Relaxed surfaces of CuPd7S8 (P-4)

Miller indices refer to the conventional cell with roughly a = 6.5 Å, c = 6.6 Å. A slab's termination, or an adsorbate's site, needn't be the most stable one. Unless it was free, the lattice is the bulk crystal's, which may come from another functional.

A (121) slab (4 Cu, 28 Pd and 32 S atoms), relaxed in r2SCAN with the first 28 atoms held:
64
Lattice="9.2623 0 0 -0.2675 11.286 0 0 0 24.4646" pbc="T T F"
Pd 2.115 9.387 10.236
S 3.668 0.064 10.387
Pd 4.523 3.836 10.428
S 7.849 5.105 10.796
Pd 5.973 0.125 10.857
Pd 8.076 2.791 10.9
Pd 0.915 5.459 10.943
Pd 7.933 8.441 10.895
S 8.303 0.473 10.983
Pd 2.349 1.759 11.363
S 3.221 5.545 11.403
Cu 4.497 7.488 11.56
S 5.965 9.28 11.822
S 0.768 3.371 12.03
S 1.347 9.712 12.435
S 5.393 3.787 12.621
Pd 6.88 5.59 12.883
S 8.165 7.553 13.034
Pd 0.026 0.039 13.076
S 3.351 1.308 13.444
Pd 3.435 4.644 13.543
Pd 1.208 7.613 13.505
Pd 3.311 10.28 13.548
Pd 5.679 1.662 13.59
S 3.538 7.961 13.63
Pd 6.846 9.248 14.01
S 7.986 1.747 14.051
Cu 0 3.691 14.207
S 1.328 5.999 7.246
S 5.456 0.146 7.415
S 8.133 3.899 7.731
Pd 6.882 1.925 7.82
Pd 9.073 7.51 7.992
Pd 3.372 6.521 8.224
S 3.128 8.876 8.164
Pd 3.465 0.929 8.279
Pd 1.198 3.935 8.282
S 3.572 4.16 8.313
Pd 5.444 9.324 8.408
S 7.795 9.402 8.653
Pd 6.903 5.565 8.774
Cu -0.248 11.251 9.045
S 1.45 1.707 9.109
S 5.304 7.166 9.353
S 6.105 2.23 9.888
S 0.652 7.595 10.073
S 1.445 5.471 14.366
S 5.309 10.836 14.533
S 6.091 5.94 15.12
S 0.903 0.035 15.289
Pd 2.37 1.823 15.419
Pd 4.493 7.618 15.683
S 3.671 3.728 15.751
Pd 5.978 3.755 16.022
Pd 8.154 0.82 16.135
S 7.85 8.898 16.127
S 8.294 4.193 16.221
Pd 8.062 6.546 16.224
Pd 0.953 9.162 16.194
Pd 2.382 5.619 16.401
Cu 4.492 11.184 16.549
S 3.294 9.305 16.758
S 6.143 1.591 17.017
S 0.846 7.076 17.199

A (121) slab (4 Cu, 28 Pd and 32 S atoms), relaxed in r2SCAN with the first 32 atoms held:
64
Lattice="9.2623 0 0 -0.2675 11.286 0 0 0 24.4646" pbc="T T F"
S 1.328 5.999 5.996
S 5.456 0.146 6.165
S 8.133 3.899 6.481
Pd 6.882 1.925 6.57
Pd 9.074 7.51 6.742
S 3.128 8.876 6.914
Pd 3.465 0.929 7.029
Pd 1.198 3.935 7.033
Pd 3.372 6.521 6.975
S 3.573 4.16 7.063
Pd 5.444 9.324 7.158
S 7.795 9.402 7.403
Pd 6.903 5.565 7.524
Cu -0.248 11.251 7.796
S 1.45 1.707 7.859
S 5.304 7.166 8.103
S 6.105 2.23 8.638
S 0.652 7.595 8.823
Pd 2.115 9.387 8.986
S 3.668 0.064 9.137
Pd 4.523 3.836 9.178
S 7.849 5.105 9.546
Pd 5.973 0.125 9.607
Pd 7.933 8.441 9.645
S 8.303 0.473 9.733
Pd 8.076 2.791 9.65
Pd 0.915 5.459 9.693
Pd 2.349 1.759 10.113
S 3.221 5.545 10.153
Cu 4.497 7.488 10.31
S 5.965 9.28 10.572
S 0.768 3.371 10.78
S 1.311 9.771 11.186
S 5.392 3.854 11.394
Pd 6.88 5.632 11.655
S 8.181 7.564 11.771
Pd 0.008 0.083 11.855
S 3.397 1.334 12.137
Pd 3.305 10.311 12.248
Pd 5.716 1.729 12.307
Pd 3.415 4.674 12.312
Pd 1.198 7.676 12.261
S 3.536 8.003 12.353
Pd 6.923 9.265 12.742
S 7.996 1.809 12.812
Cu -0.084 3.786 12.931
S 1.422 5.523 13.106
S 5.342 10.866 13.22
S 6.09 5.999 13.882
S 0.924 0.081 14.046
Pd 2.427 1.835 14.136
Pd 4.492 7.674 14.409
S 3.675 3.756 14.511
Pd 5.976 3.812 14.778
Pd 8.166 0.874 14.887
S 7.881 8.947 14.869
Pd 0.971 9.205 14.934
S 8.285 4.25 14.979
Pd 8.066 6.598 14.985
Pd 2.38 5.657 15.132
Cu 4.501 11.243 15.23
S 3.308 9.367 15.471
S 6.145 1.636 15.739
S 0.861 7.119 15.946

A (121) slab (4 Cu, 28 Pd and 32 S atoms), relaxed in r2SCAN with the first 32 atoms held:
64
Lattice="9.2623 0 0 -0.2675 11.286 0 0 0 24.4646" pbc="T T F"
S 0.846 7.076 6.016
S 6.143 1.591 6.198
S 3.294 9.305 6.457
Cu 4.492 11.184 6.665
Pd 2.382 5.619 6.814
S 8.294 4.193 6.993
Pd 8.062 6.545 6.991
Pd 0.953 9.162 7.02
Pd 8.154 0.82 7.079
S 7.85 8.898 7.088
Pd 5.978 3.755 7.193
S 3.671 3.728 7.463
Pd 4.493 7.618 7.532
Pd 2.37 1.823 7.795
S 0.904 0.035 7.926
S 6.091 5.94 8.095
S 5.309 10.836 8.682
S 1.445 5.471 8.849
Cu 0 3.691 9.008
S 7.986 1.747 9.164
Pd 6.846 9.248 9.204
Pd 5.679 1.662 9.625
S 3.538 7.961 9.584
Pd 3.435 4.644 9.672
Pd 1.208 7.613 9.71
Pd 3.311 10.28 9.667
S 3.351 1.308 9.771
Pd 0.026 0.039 10.139
S 8.165 7.553 10.181
Pd 6.88 5.59 10.331
S 5.393 3.787 10.593
S 1.347 9.712 10.78
S 0.786 3.315 11.176
S 5.961 9.208 11.423
Cu 4.481 7.474 11.718
S 3.218 5.535 11.81
Pd 2.31 1.683 11.883
S 8.214 0.447 12.117
Pd 8.054 2.759 12.229
Pd 5.908 0.069 12.319
Pd 0.928 5.395 12.288
Pd 7.97 8.432 12.347
S 7.863 5.06 12.386
Pd 4.468 3.817 12.783
S 3.645 0.013 12.866
Pd 2.193 9.296 12.974
S 0.683 7.54 13.138
S 6.072 2.197 13.27
S 5.314 7.114 13.896
Cu 9.145 0.013 14.124
S 1.405 1.659 14.118
Pd 6.919 5.513 14.417
S 7.795 9.394 14.567
Pd 5.451 9.274 14.824
Pd 1.182 3.893 14.923
S 3.547 4.107 14.904
Pd 3.439 0.888 14.953
Pd 3.375 6.465 15.014
S 3.146 8.815 15.067
Pd 9.082 7.484 15.208
Pd 6.881 1.864 15.33
S 8.127 3.834 15.443
S 5.447 0.11 15.78
S 1.313 5.958 15.967

A (121) slab with H added as an adsorbate (4 Cu, 1 H, 28 Pd and 32 S atoms), relaxed in r2SCAN with the first 32 atoms held:
65
Lattice="9.2623 0 0 -0.2675 11.286 0 0 0 24.4646" pbc="T T F"
S 1.328 5.999 5.996
S 5.456 0.146 6.165
S 8.133 3.899 6.481
Pd 6.882 1.925 6.57
Pd 9.074 7.51 6.742
S 3.128 8.876 6.914
Pd 3.465 0.929 7.029
Pd 1.198 3.935 7.033
Pd 3.372 6.521 6.975
S 3.573 4.16 7.063
Pd 5.444 9.324 7.158
S 7.795 9.402 7.403
Pd 6.903 5.565 7.524
Cu -0.248 11.251 7.796
S 1.45 1.707 7.859
S 5.304 7.166 8.103
S 6.105 2.23 8.638
S 0.652 7.595 8.823
Pd 2.115 9.387 8.986
S 3.668 0.064 9.137
Pd 4.523 3.836 9.178
S 7.849 5.105 9.546
Pd 5.973 0.125 9.607
Pd 7.933 8.441 9.645
S 8.303 0.473 9.733
Pd 8.076 2.791 9.65
Pd 0.915 5.459 9.693
Pd 2.349 1.759 10.113
S 3.221 5.545 10.153
Cu 4.497 7.488 10.31
S 5.965 9.28 10.572
S 0.768 3.371 10.78
S 1.319 9.774 11.192
S 5.391 3.848 11.394
Pd 6.886 5.632 11.639
S 8.188 7.565 11.77
Pd 0 0.086 11.858
S 3.399 1.323 12.143
Pd 5.713 1.719 12.302
Pd 3.413 4.675 12.312
Pd 1.209 7.673 12.257
Pd 3.327 10.299 12.256
S 3.551 7.988 12.376
Pd 6.92 9.274 12.726
S 7.985 1.816 12.811
Cu 9.158 3.802 12.92
S 1.419 5.525 13.105
S 5.347 10.87 13.267
S 6.094 6.004 13.851
S 0.901 0.092 14.049
Pd 2.421 1.833 14.141
S 3.654 3.767 14.518
Pd 4.565 7.627 14.451
Pd 5.957 3.855 14.81
Pd 8.166 0.926 14.912
S 7.843 8.982 14.88
Pd 0.913 9.22 14.948
S 8.262 4.286 14.972
Pd 8.021 6.63 14.997
Pd 2.342 5.653 15.15
Cu 4.846 0.075 15.309
S 3.295 9.438 15.486
S 6.192 1.73 15.822
S 0.826 7.133 15.965
H 3.274 9.046 16.778

A (121) slab with H added as an adsorbate (4 Cu, 1 H, 28 Pd and 32 S atoms), relaxed in r2SCAN with the first 32 atoms held:
65
Lattice="9.2623 0 0 -0.2675 11.286 0 0 0 24.4646" pbc="T T F"
S 0.846 7.076 6.016
S 6.143 1.591 6.198
S 3.294 9.305 6.457
Cu 4.492 11.184 6.665
Pd 2.382 5.619 6.814
S 8.294 4.193 6.993
Pd 8.062 6.545 6.991
Pd 0.953 9.162 7.02
Pd 8.154 0.82 7.079
S 7.85 8.898 7.088
Pd 5.978 3.755 7.193
S 3.671 3.728 7.463
Pd 4.493 7.618 7.532
Pd 2.37 1.823 7.795
S 0.904 0.035 7.926
S 6.091 5.94 8.095
S 5.309 10.836 8.682
S 1.445 5.471 8.849
Cu 0 3.691 9.008
S 7.986 1.747 9.164
Pd 6.846 9.248 9.204
Pd 5.679 1.662 9.625
S 3.538 7.961 9.584
Pd 3.435 4.644 9.672
Pd 1.208 7.613 9.71
Pd 3.311 10.28 9.667
S 3.351 1.308 9.771
Pd 0.026 0.039 10.139
S 8.165 7.553 10.181
Pd 6.88 5.59 10.331
S 5.393 3.787 10.593
S 1.347 9.712 10.78
S 0.778 3.312 11.185
S 5.973 9.226 11.42
Cu 4.476 7.479 11.693
S 3.21 5.527 11.813
Pd 2.315 1.678 11.884
S 8.229 0.461 12.132
Pd 5.925 0.083 12.314
Pd 8.048 2.772 12.261
Pd 0.922 5.39 12.289
Pd 7.984 8.433 12.342
S 7.85 5.08 12.402
S 3.659 0.001 12.845
Pd 4.479 3.81 12.791
Pd 2.214 9.28 12.959
S 0.696 7.533 13.137
S 6.072 2.193 13.309
S 5.336 7.106 13.852
Cu 9.17 0.008 14.135
S 1.44 1.649 14.133
Pd 6.886 5.561 14.467
S 7.846 9.369 14.578
Pd 5.495 9.237 14.822
S 3.603 4.087 14.931
Pd 3.454 0.842 14.955
Pd 1.272 3.874 14.971
Pd 3.449 6.441 15.03
S 3.19 8.784 15.044
Pd -0.125 7.476 15.23
Pd 6.849 1.77 15.394
S 8.174 3.782 15.448
S 5.449 0.047 15.782
S 1.379 5.952 16.002
H 8.205 4.135 16.752

A (121) slab with H added as an adsorbate (4 Cu, 1 H, 28 Pd and 32 S atoms), relaxed in r2SCAN with the first 32 atoms held:
65
Lattice="9.2623 0 0 -0.2675 11.286 0 0 0 24.4646" pbc="T T F"
S 0.846 7.076 6.016
S 6.143 1.591 6.198
S 3.294 9.305 6.457
Cu 4.492 11.184 6.665
Pd 2.382 5.619 6.814
S 8.294 4.193 6.993
Pd 8.062 6.545 6.991
Pd 0.953 9.162 7.02
Pd 8.154 0.82 7.079
S 7.85 8.898 7.088
Pd 5.978 3.755 7.193
S 3.671 3.728 7.463
Pd 4.493 7.618 7.532
Pd 2.37 1.823 7.795
S 0.904 0.035 7.926
S 6.091 5.94 8.095
S 5.309 10.836 8.682
S 1.445 5.471 8.849
Cu 0 3.691 9.008
S 7.986 1.747 9.164
Pd 6.846 9.248 9.204
Pd 5.679 1.662 9.625
S 3.538 7.961 9.584
Pd 3.435 4.644 9.672
Pd 1.208 7.613 9.71
Pd 3.311 10.28 9.667
S 3.351 1.308 9.771
Pd 0.026 0.039 10.139
S 8.165 7.553 10.181
Pd 6.88 5.59 10.331
S 5.393 3.787 10.593
S 1.347 9.712 10.78
S 0.795 3.314 11.182
S 5.959 9.211 11.42
Cu 4.475 7.481 11.73
S 3.22 5.536 11.81
Pd 2.306 1.678 11.899
S 8.22 0.442 12.119
Pd 8.067 2.756 12.235
Pd 5.916 0.067 12.308
Pd 0.927 5.39 12.292
Pd 7.962 8.427 12.344
S 7.862 5.06 12.399
S 3.65 0.007 12.849
Pd 4.519 3.804 12.752
Pd 2.19 9.295 12.975
S 0.677 7.539 13.148
S 6.089 2.186 13.267
S 5.322 7.119 13.918
Cu 8.854 11.282 14.142
S 1.386 1.619 14.165
Pd 6.951 5.525 14.459
S 7.783 9.377 14.571
S 3.492 4.188 14.81
Pd 5.448 9.264 14.856
Pd 3.414 0.792 14.972
Pd 1.147 3.851 15.031
Pd 3.37 6.516 15.063
S 3.132 8.836 15.091
Pd 9.058 7.487 15.222
Pd 6.881 1.854 15.339
S 8.116 3.822 15.497
S 5.446 0.102 15.801
H 4.164 3.581 15.819
S 1.277 5.974 16.016

A (121) slab with S added as an adsorbate (4 Cu, 28 Pd and 33 S atoms), relaxed in r2SCAN with the first 32 atoms held:
65
Lattice="9.2623 0 0 -0.2675 11.286 0 0 0 24.4646" pbc="T T F"
S 1.328 5.999 5.996
S 5.456 0.146 6.165
S 8.133 3.899 6.481
Pd 6.882 1.925 6.57
Pd 9.074 7.51 6.742
S 3.128 8.876 6.914
Pd 3.465 0.929 7.029
Pd 1.198 3.935 7.033
Pd 3.372 6.521 6.975
S 3.573 4.16 7.063
Pd 5.444 9.324 7.158
S 7.795 9.402 7.403
Pd 6.903 5.565 7.524
Cu -0.248 11.251 7.796
S 1.45 1.707 7.859
S 5.304 7.166 8.103
S 6.105 2.23 8.638
S 0.652 7.595 8.823
Pd 2.115 9.387 8.986
S 3.668 0.064 9.137
Pd 4.523 3.836 9.178
S 7.849 5.105 9.546
Pd 5.973 0.125 9.607
Pd 7.933 8.441 9.645
S 8.303 0.473 9.733
Pd 8.076 2.791 9.65
Pd 0.915 5.459 9.693
Pd 2.349 1.759 10.113
S 3.221 5.545 10.153
Cu 4.497 7.488 10.31
S 5.965 9.28 10.572
S 0.768 3.371 10.78
S 1.293 9.779 11.186
S 5.374 3.857 11.405
Pd 6.871 5.629 11.639
S 8.173 7.565 11.777
Pd 0 0.093 11.864
S 3.383 1.373 12.172
Pd 1.191 7.661 12.241
S 3.533 8.053 12.235
Pd 3.294 10.346 12.232
Pd 3.404 4.697 12.35
Pd 5.697 1.744 12.356
Pd 6.901 9.272 12.734
S 7.988 1.82 12.83
Cu -0.057 3.781 12.95
S 1.421 5.524 13.195
S 5.309 10.866 13.277
S 6.116 5.964 13.854
S 0.94 0.107 14.051
Pd 2.381 1.929 14.14
Pd 4.525 7.632 14.276
S 3.662 3.859 14.575
Pd 5.978 3.816 14.799
Pd 8.19 0.896 14.914
S 7.84 8.964 14.874
S 8.293 4.255 14.982
Pd 8.047 6.6 14.974
Pd 0.928 9.208 14.979
Pd 2.43 5.93 15.229
Cu 4.699 11.18 15.381
S 3.302 9.245 15.547
S 6.212 1.674 15.838
S 0.723 7.185 16.056
S 3.936 7.481 16.519

A (121) slab with S added as an adsorbate (4 Cu, 28 Pd and 33 S atoms), relaxed in r2SCAN with the first 32 atoms held:
65
Lattice="9.2623 0 0 -0.2675 11.286 0 0 0 24.4646" pbc="T T F"
S 0.846 7.076 6.016
S 6.143 1.591 6.198
S 3.294 9.305 6.457
Cu 4.492 11.184 6.665
Pd 2.382 5.619 6.814
S 8.294 4.193 6.993
Pd 8.062 6.545 6.991
Pd 0.953 9.162 7.02
Pd 8.154 0.82 7.079
S 7.85 8.898 7.088
Pd 5.978 3.755 7.193
S 3.671 3.728 7.463
Pd 4.493 7.618 7.532
Pd 2.37 1.823 7.795
S 0.904 0.035 7.926
S 6.091 5.94 8.095
S 5.309 10.836 8.682
S 1.445 5.471 8.849
Cu 0 3.691 9.008
S 7.986 1.747 9.164
Pd 6.846 9.248 9.204
Pd 5.679 1.662 9.625
S 3.538 7.961 9.584
Pd 3.435 4.644 9.672
Pd 1.208 7.613 9.71
Pd 3.311 10.28 9.667
S 3.351 1.308 9.771
Pd 0.026 0.039 10.139
S 8.165 7.553 10.181
Pd 6.88 5.59 10.331
S 5.393 3.787 10.593
S 1.347 9.712 10.78
S 0.792 3.321 11.179
S 5.984 9.215 11.434
Cu 4.49 7.485 11.704
S 3.227 5.542 11.813
Pd 2.316 1.692 11.882
S 8.243 0.419 12.159
Pd 8.074 2.739 12.256
S 7.856 5.035 12.312
Pd 0.932 5.422 12.271
Pd 5.935 0.069 12.364
Pd 7.986 8.404 12.384
Pd 4.486 3.819 12.791
S 3.653 0.027 12.86
Pd 2.179 9.323 12.984
S 0.699 7.548 13.227
S 6.093 2.207 13.338
S 5.299 7.163 13.885
S 1.385 1.656 14.117
Cu 8.99 11.136 14.088
Pd 6.893 5.537 14.33
S 7.813 9.281 14.622
Pd 5.453 9.312 14.818
Pd 3.419 0.909 14.949
S 3.582 4.138 14.912
Pd 1.232 3.911 15
Pd 3.387 6.504 15.014
S 3.143 8.851 15.068
Pd 8.999 7.188 15.292
Pd 6.713 1.976 15.506
S 8.133 3.947 15.546
S 5.416 0.142 15.786
S 1.449 5.919 16.09
S 7.49 5.668 16.59
